Relaxed structures from a DFT study of the Σ51 (117)[1-10] symmetric tilt grain boundary in fluorite CoSi2

They can include metastable forms and reference structures, such as a clean host or a free molecule. Learned potentials proposed many of the starting structures, and made any amorphous part.

One form of the boundary (64 Co and 128 Si atoms), relaxed in r2SCAN:
192
Lattice="7.5173 0 0 1.8793 13.4211 0 0 0 24.0315" pbc="T T T"
Si 3.759 5.39 0.261
Si 7.517 5.375 0.263
Co 5.638 13.15 0.462
Co 1.88 13.164 0.471
Si 1.88 7.28 0.565
Si 5.639 7.277 0.572
Si 3.755 9.097 0.788
Si 7.521 9.092 0.79
Si 5.639 10.902 1.141
Co 3.759 3.256 1.24
Si 1.88 10.924 1.174
Co 7.518 3.214 1.253
Si 3.734 12.875 1.688
Si 7.543 12.875 1.687
Co 3.757 7.066 1.892
Co 7.519 7.056 1.89
Si 3.76 1.219 2.292
Si 7.518 1.171 2.368
Co 3.748 10.596 2.49
Co 7.529 10.595 2.489
Si 1.881 3.014 2.592
Si 5.637 3.018 2.592
Si 7.518 4.932 2.749
Si 3.761 4.946 2.752
Si 1.88 6.848 3.2
Si 5.639 6.876 3.21
Si 3.716 8.493 3.604
Si 7.562 8.492 3.598
Si 5.639 10.151 3.61
Si 1.88 10.354 3.681
Co 1.888 0.943 3.798
Co 5.631 0.946 3.797
Si 4.433 12.249 3.844
Si 6.847 12.249 3.844
Co 1.882 4.805 4.097
Co 5.638 4.815 4.096
Co 3.748 10.363 5.012
Co 7.529 10.361 5.012
Si 1.878 2.744 5.218
Si 5.641 2.747 5.217
Si 3.761 4.624 5.176
Si 7.518 4.628 5.174
Co 1.879 8.437 5.166
Co 5.64 8.441 5.155
Si 7.517 0.919 5.345
Si 3.76 0.956 5.394
Si 1.88 6.291 6.05
Si 3.732 12.484 6.047
Si 7.544 12.482 6.047
Si 5.638 6.297 6.052
Si 1.88 10.613 6.347
Si 5.639 10.578 6.38
Si 3.758 8.669 6.545
Si 7.519 8.669 6.547
Co 3.761 2.9 6.578
Co 7.517 2.887 6.557
Co 1.88 12.728 7.192
Co 5.638 12.717 7.199
Si 7.519 5.041 7.451
Si 3.759 5.05 7.454
Si 1.877 3.211 7.821
Si 5.642 3.214 7.821
Co 5.639 8.716 7.791
Co 1.881 8.757 7.792
Si 3.759 1.348 8.213
Si 7.517 1.353 8.206
Co 1.878 5.587 8.45
Co 5.641 5.596 8.447
Si 3.761 12.993 8.558
Si 7.516 12.993 8.559
Si 1.88 11.026 8.825
Si 5.638 11.025 8.839
Si 3.761 9.214 9.181
Si 7.517 9.213 9.18
Co 1.875 1.675 9.505
Co 5.642 1.677 9.505
Si 1.879 7.497 9.705
Si 5.639 7.493 9.716
Si 3.758 5.72 9.91
Si 7.519 5.716 9.914
Co 3.759 11.311 10.107
Co 7.518 11.31 10.107
Si 1.879 3.887 10.229
Si 5.638 3.888 10.229
Si 3.758 1.873 10.764
Si 7.517 1.869 10.774
Co 3.756 7.771 10.98
Co 7.521 7.771 10.98
Si 1.882 0.013 11.115
Si 5.634 0.013 11.115
Si 1.88 11.624 11.448
Co 3.758 4.092 11.494
Co 7.517 4.082 11.499
Si 5.638 11.626 11.464
Si 3.756 9.865 11.932
Si 7.519 9.865 11.933
Si 1.88 8.046 12.278
Si 5.638 8.031 12.277
Co 3.758 0.271 12.478
Co 7.517 0.257 12.486
Si 3.758 6.144 12.588
Si 7.517 6.142 12.581
Si 1.875 4.329 12.806
Si 5.642 4.324 12.804
Si 3.758 2.519 13.157
Si 7.517 2.497 13.19
Co 1.879 10.207 13.269
Co 5.637 10.165 13.256
Si 1.853 0.546 13.703
Si 5.663 0.546 13.703
Co 1.877 6.365 13.905
Co 5.639 6.355 13.907
Si 5.637 12.202 14.308
Si 1.878 12.25 14.384
Co 1.867 2.826 14.505
Co 5.649 2.825 14.506
Si 3.76 10.403 14.608
Si 7.516 10.407 14.608
Si 1.879 8.489 14.765
Si 5.636 8.475 14.768
Si 3.758 6.545 15.225
Si 7.517 6.573 15.216
Si 3.758 3.271 15.626
Si 1.835 4.929 15.614
Si 5.681 4.928 15.62
Si 7.517 3.067 15.696
Co 3.765 12.475 15.812
Co 7.509 12.478 15.814
Si 2.55 1.172 15.859
Si 4.964 1.172 15.859
Co 3.758 8.606 16.111
Co 7.515 8.616 16.112
Co 1.867 3.06 17.028
Co 5.649 3.058 17.028
Co 3.757 4.98 17.171
Co 7.517 4.984 17.181
Si 1.879 8.793 17.189
Si 5.636 8.797 17.192
Si 3.756 10.674 17.232
Si 7.518 10.677 17.234
Si 1.879 12.502 17.36
Si 5.637 12.465 17.41
Si 1.852 0.939 18.063
Si 5.664 0.937 18.062
Si 3.758 7.124 18.068
Si 7.517 7.13 18.066
Si 3.758 2.843 18.396
Si 7.516 2.808 18.362
Si 1.877 4.753 18.563
Si 5.638 4.752 18.561
Co 1.879 10.534 18.573
Co 5.636 10.521 18.594
Co 3.758 0.704 19.215
Co 7.517 0.694 19.207
Si 1.878 8.38 19.467
Si 5.637 8.371 19.469
Co 3.758 4.705 19.806
Co 7.516 4.664 19.808
Si 3.755 10.207 19.837
Si 7.52 10.21 19.837
Si 1.88 12.068 20.221
Si 5.638 12.073 20.229
Co 3.756 7.825 20.462
Co 7.518 7.834 20.466
Si 1.881 0.428 20.575
Si 5.635 0.428 20.574
Si 7.517 2.395 20.841
Si 3.759 2.396 20.855
Si 1.88 4.208 21.195
Si 5.636 4.207 21.196
Co 3.755 11.745 21.521
Co 7.521 11.746 21.521
Si 3.758 5.928 21.732
Si 7.517 5.924 21.721
Si 1.877 7.705 21.93
Si 5.639 7.701 21.926
Co 1.879 2.111 22.123
Co 5.638 2.11 22.123
Si 3.759 9.533 22.245
Si 7.517 9.535 22.245
Si 5.638 11.548 22.78
Si 1.879 11.552 22.79
Co 1.876 5.65 22.996
Co 5.641 5.65 22.996
Si 3.762 13.408 23.131
Si 7.514 13.408 23.131
Si 3.758 1.796 23.479
Si 7.517 1.797 23.463
Co 1.879 9.339 23.514
Co 5.638 9.329 23.51
Si 1.878 3.556 23.949
Si 5.641 3.556 23.947

The cleaved cell (66 Co and 132 Si atoms, net moment 3.7 μB), relaxed in r2SCAN:
198
Lattice="7.5173 0 0 -1.8793 13.4211 0 0 0 37.7639" pbc="T T F"
Si 6.741 5.4 6.31
Co 2.782 11.119 6.448
Si 0.985 3.819 6.681
Si 2.705 1.621 6.939
Co -0.944 7.422 7.159
Si 2.803 13.189 7.317
Si -0.775 13.269 7.336
Si 0.884 11.518 7.645
Si 4.686 11.316 7.658
Co 2.82 3.711 7.842
Co 6.546 3.708 7.792
Si 2.854 9.491 8.022
Si -1.069 9.566 7.974
Co 4.669 1.919 8.205
Co 6.642 0.078 8.427
Si 0.904 7.638 8.38
Si 4.672 7.727 8.359
Si 2.794 5.834 8.741
Co 2.91 0.162 8.772
Si 6.564 5.832 8.77
Si 4.695 4.076 9.126
Si 0.909 4.007 9.153
Co 0.888 9.785 9.175
Co 4.649 9.81 9.414
Si 6.654 2.151 9.498
Si 2.752 2.249 9.594
Si 4.823 0.309 9.925
Si 0.933 0.361 9.877
Co 4.676 6.128 10.023
Co 0.935 6.094 10.055
Si 0.928 11.858 10.229
Si 4.712 11.936 10.183
Si -0.945 10.035 10.596
Si 2.743 10.045 10.596
Co 4.722 2.438 10.772
Co 0.912 2.473 10.851
Si 0.911 8.219 10.945
Si 4.684 8.197 11.005
Si 2.812 6.365 11.357
Si 6.565 6.368 11.354
Co -0.946 12.18 11.498
Co 2.813 12.17 11.511
Si 4.688 4.559 11.747
Si 0.93 4.57 11.793
Si 2.828 2.725 12.152
Si 6.556 2.728 12.159
Co -0.939 8.441 12.3
Co 2.777 8.45 12.287
Si 0.93 0.87 12.495
Si 4.693 0.874 12.489
Si 0.931 12.461 12.81
Si 4.695 12.469 12.801
Co 2.817 4.84 13.073
Co 6.56 4.848 13.067
Si -0.944 10.57 13.127
Si 2.799 10.566 13.137
Si 0.921 8.687 13.626
Si 4.681 8.687 13.595
Co 2.814 1.148 13.818
Co 6.565 1.143 13.822
Si -0.951 6.925 14.039
Si 2.803 6.925 14.031
Si 0.927 5.132 14.395
Si 4.689 5.126 14.398
Co 0.928 10.811 14.418
Co 4.685 10.819 14.385
Si 2.798 3.273 14.758
Si 6.572 3.272 14.755
Si 0.931 1.409 15.098
Si 4.689 1.389 15.105
Si 0.928 12.9 15.346
Co 4.683 7.213 15.418
Si 4.687 12.894 15.353
Co 0.927 7.221 15.462
Si -0.958 11.097 15.624
Si 2.814 11.093 15.62
Co 0.923 3.595 16.093
Co 4.689 3.551 16.064
Si 0.926 9.397 16.246
Si 4.688 9.401 16.19
Si -0.944 7.466 16.648
Si 2.795 7.464 16.648
Co -0.943 13.049 16.76
Co 2.8 13.023 16.776
Si 4.689 5.602 17.128
Si 0.92 5.657 17.217
Si 2.808 3.913 17.414
Si 6.561 3.869 17.436
Si 0.915 1.914 17.569
Si 4.7 1.903 17.569
Co -0.974 9.973 17.601
Co 2.829 9.991 17.603
Si 6.568 0.116 17.741
Si 2.807 0.184 17.721
Co 2.822 5.936 18.704
Co 6.54 5.919 18.694
Co 2.809 2.154 18.828
Si 3.467 8.115 18.787
Si 5.893 8.103 18.788
Si 0.927 10.016 18.807
Co 6.565 2.081 18.869
Si 4.687 10.291 18.956
Si -0.885 12.037 18.975
Si 2.737 12.036 18.982
Si 6.566 0.114 20.03
Si 2.804 0.337 20.052
Si 0.919 2.069 20.148
Si 4.696 2.054 20.148
Si 2.805 3.998 20.149
Si 6.564 3.979 20.146
Si 0.922 5.771 20.127
Si 4.687 5.732 20.2
Co -0.917 9.76 20.16
Co 2.77 9.771 20.167
Co 0.918 11.495 20.601
Si -0.935 7.476 20.972
Si 2.789 7.473 20.968
Co 2.772 13.25 21.084
Co -0.921 13.266 21.092
Co 0.927 3.882 21.545
Si 0.923 9.257 21.506
Si 4.686 9.379 21.521
Co 4.689 3.84 21.557
Si -1.027 11.156 21.996
Si 2.87 11.156 22.012
Co 0.929 7.032 22.143
Co 4.686 7.089 22.166
Si 4.679 12.982 22.4
Si 0.93 13.067 22.456
Si 0.932 1.611 22.635
Si 4.686 1.594 22.639
Si 2.813 3.409 22.926
Si 6.563 3.399 22.923
Co 0.907 10.879 23.174
Co 4.694 10.85 23.285
Si 4.681 5.15 23.449
Si 0.937 5.138 23.459
Si 2.808 6.927 23.637
Si -0.951 6.948 23.65
Co 2.807 1.312 23.921
Co 6.568 1.276 23.884
Si 0.925 8.726 24.018
Si 4.681 8.69 24.016
Si 2.774 10.632 24.511
Si -0.934 10.696 24.558
Co 2.8 4.878 24.725
Co 6.58 4.895 24.685
Si 0.904 12.548 24.876
Si 4.685 12.544 24.862
Si 0.929 0.981 25.19
Si 4.684 0.962 25.225
Co -0.96 8.539 25.338
Co 2.81 8.492 25.324
Si 6.574 2.805 25.594
Si 2.799 2.795 25.659
Si 0.921 4.587 26.042
Si 4.705 4.634 25.993
Co 2.778 12.235 26.137
Si 6.571 6.457 26.348
Co -0.97 12.349 26.256
Si 2.815 6.446 26.372
Si 0.929 8.239 26.669
Si 4.683 8.281 26.707
Co 4.7 2.536 26.923
Co 0.914 2.431 26.959
Si -0.989 10.112 27.049
Si 2.813 10.062 27.037
Si 4.627 11.825 27.365
Si 1.001 11.975 27.516
Co 0.916 6.178 27.689
Co 4.709 6.19 27.67
Si 4.704 0.418 27.79
Si 1.385 0.431 27.898
Si 6.549 2.466 28.24
Co 0.902 9.857 28.236
Si 2.89 2.275 28.324
Co 4.674 9.849 28.466
Co 6.849 0.267 28.565
Si 0.95 4.076 28.646
Si 4.678 4.108 28.61
Si 2.806 5.942 28.957
Si 6.575 5.926 29.003
Si 4.67 7.739 29.321
Si 0.928 7.804 29.331
Co 3.059 0.095 29.36
Si -0.884 9.605 29.677
Si 2.734 9.611 29.663
Co 2.833 3.874 29.943
Si 4.808 11.662 29.895
Co 6.559 3.857 30.001
Si 1.081 11.335 30.017
Si 0.934 0.022 30.297
Si 3.236 13.36 30.26
Si 6.729 1.631 30.599
Co 2.82 7.532 30.552
Si 4.761 4.227 31.123
Co -0.829 11.326 31.149
Si 2.793 5.539 31.454

The cleaved cell (66 Co and 132 Si atoms, net moment 2.8 μB), relaxed in r2SCAN:
198
Lattice="7.5173 0 0 -1.8793 13.4211 0 0 0 37.7639" pbc="T T F"
Co -0.969 11.117 6.433
Co 2.873 11.134 6.375
Si 2.827 13.214 7.241
Si -0.924 13.125 7.347
Si 0.966 11.394 7.513
Si 4.698 11.431 7.642
Co 2.838 3.686 7.794
Co 6.563 3.681 7.794
Si -1.044 9.549 7.991
Si 2.949 9.552 7.984
Co 4.689 1.967 8.198
Si 4.707 7.912 8.331
Co 6.584 0.208 8.419
Si 0.945 7.492 8.361
Co 2.842 0.115 8.466
Si 2.715 5.849 8.653
Si 6.684 5.846 8.65
Si 4.702 4.1 9.041
Si 0.944 3.999 9.092
Co 0.956 9.642 9.085
Si 2.753 2.156 9.481
Si 6.657 2.184 9.494
Co 4.709 9.96 9.46
Si 0.96 0.375 9.793
Co 4.699 6.198 9.791
Si 4.696 0.344 9.853
Si 0.942 11.863 10.055
Si 4.712 12.088 10.109
Co 0.939 6.037 10.164
Si -0.829 10.022 10.533
Si 2.733 10.027 10.535
Co 4.707 2.48 10.72
Co 0.95 2.431 10.815
Si 0.951 8.174 10.911
Si 4.707 8.22 10.932
Si 2.883 6.369 11.26
Si 6.517 6.366 11.258
Co -0.915 12.163 11.395
Co 2.803 12.169 11.401
Si 4.702 4.596 11.637
Si 0.949 4.495 11.769
Si 2.852 2.722 12.092
Si 6.56 2.722 12.094
Co -0.915 8.432 12.229
Co 2.814 8.436 12.229
Si 0.948 0.846 12.434
Si 4.7 0.883 12.411
Si 0.946 12.457 12.732
Si 4.702 12.473 12.712
Co 2.854 4.854 12.986
Co 6.558 4.856 12.985
Si -0.911 10.569 13.056
Si 2.812 10.569 13.056
Si 4.708 8.677 13.542
Si 0.947 8.68 13.564
Co 2.828 1.141 13.746
Co 6.579 1.141 13.745
Si -0.927 6.922 13.983
Si 2.823 6.921 13.979
Si 0.946 5.126 14.322
Si 4.707 5.127 14.342
Co 0.95 10.81 14.343
Co 4.708 10.819 14.29
Si 2.816 3.277 14.685
Si 6.591 3.275 14.684
Si 0.944 1.415 15.025
Si 4.704 1.386 15.031
Si 0.946 12.894 15.27
Si 4.705 12.891 15.271
Co 0.949 7.205 15.412
Co 4.706 7.202 15.362
Si -0.938 11.093 15.544
Si 2.837 11.088 15.536
Co 0.94 3.61 16.032
Co 4.705 3.557 15.996
Si 4.71 9.397 16.1
Si 0.951 9.389 16.161
Si -0.92 7.48 16.589
Si 2.817 7.475 16.591
Co -0.929 13.045 16.677
Co 2.82 13.016 16.694
Si 4.709 5.605 17.101
Si 0.936 5.666 17.209
Si 2.826 3.923 17.366
Si 6.578 3.876 17.387
Si 0.927 1.91 17.485
Si 4.717 1.898 17.486
Co -0.947 9.919 17.494
Co 2.852 9.953 17.503
Si 2.823 0.165 17.633
Si 6.586 0.097 17.66
Co 2.823 2.133 18.731
Co 2.848 5.921 18.709
Co 6.546 5.899 18.697
Si 3.494 8.1 18.732
Si 5.906 8.083 18.731
Si 0.951 10.011 18.715
Co 6.579 2.064 18.779
Si 4.711 10.272 18.847
Si -0.866 12.021 18.884
Si 2.765 12.02 18.894
Si 6.58 0.102 19.948
Si 2.821 0.317 19.96
Si 0.933 2.013 20.05
Co -0.902 9.792 20.047
Si 4.708 1.995 20.051
Si 6.571 3.939 20.102
Si 2.82 3.954 20.099
Co 2.804 9.799 20.064
Si 0.933 5.731 20.179
Si 4.702 5.684 20.323
Co 0.939 11.488 20.506
Si -0.925 7.483 20.905
Si 2.799 7.486 20.905
Co -0.903 13.234 20.998
Co 2.788 13.224 20.999
Si 0.945 9.293 21.402
Si 4.72 9.426 21.439
Co 0.935 3.746 21.477
Co 4.693 3.687 21.505
Si -0.99 11.151 21.916
Si 2.922 11.156 21.93
Co 0.934 7.145 22.111
Co 4.7 7.223 22.138
Si 4.706 13.002 22.321
Si 0.939 13.095 22.374
Si 0.933 1.575 22.555
Si 4.671 1.556 22.565
Si 2.807 3.379 22.841
Si 6.568 3.386 22.835
Co 0.959 10.902 23.074
Si 4.671 5.186 23.245
Co 4.749 10.891 23.243
Si 0.9 5.156 23.29
Si 2.822 6.965 23.528
Si -0.942 6.977 23.568
Co 6.574 1.269 23.816
Co 2.783 1.297 23.915
Si 0.964 8.751 23.926
Si 4.722 8.725 23.961
Si 2.808 10.584 24.396
Si -0.858 10.728 24.486
Co 2.787 4.918 24.562
Co 6.521 4.904 24.589
Si 1.012 12.52 24.771
Si 4.832 12.568 24.812
Si 4.723 0.868 25.077
Si 0.875 1.083 25.183
Co 2.835 8.479 25.273
Co -0.886 8.573 25.275
Si 6.383 2.794 25.481
Si 2.602 2.885 25.526
Si 4.632 4.555 25.848
Si 0.909 4.758 25.859
Co 2.958 12.168 26.021
Si -0.873 6.497 26.237
Co -0.795 12.436 26.21
Si 2.916 6.432 26.258
Si 4.75 8.178 26.582
Si 0.974 8.366 26.651
Co 4.383 2.31 26.827
Co 0.616 2.733 26.926
Si 2.862 10.045 26.968
Si -0.834 10.142 26.987
Si 1.101 11.812 27.262
Si 4.78 11.977 27.421
Co 4.819 6.028 27.62
Co 1.067 6.325 27.582
Si 4.813 0.237 27.718
Si 0.633 0.579 27.778
Si 6.287 2.139 28.102
Si 2.532 2.412 28.142
Co 4.772 9.836 28.092
Co 2.71 0.24 28.425
Si 4.394 3.971 28.435
Co 1.013 9.91 28.413
Si 1.05 4.3 28.534
Si 2.893 6.006 28.921
Si -0.796 6.224 28.858
Co 6.459 4.05 29.199
Si 4.772 7.81 29.212
Co 6.489 0.093 29.363
Si 1.05 7.823 29.395
Si 2.979 9.628 29.579
Si -0.958 9.659 29.623
Si 0.872 11.684 29.808
Si 4.746 11.265 29.937
Co 2.729 3.785 30.07
Si -0.79 13.318 30.187
Si 2.498 13.322 30.205
Si 2.733 1.537 30.518
Co 2.975 7.565 30.548
Si 6.496 2.029 30.643
Co -0.926 7.586 30.551
Si 4.858 3.701 30.945
Si 0.602 3.705 30.956
Si 6.493 5.388 31.246
Si 2.908 5.547 31.389
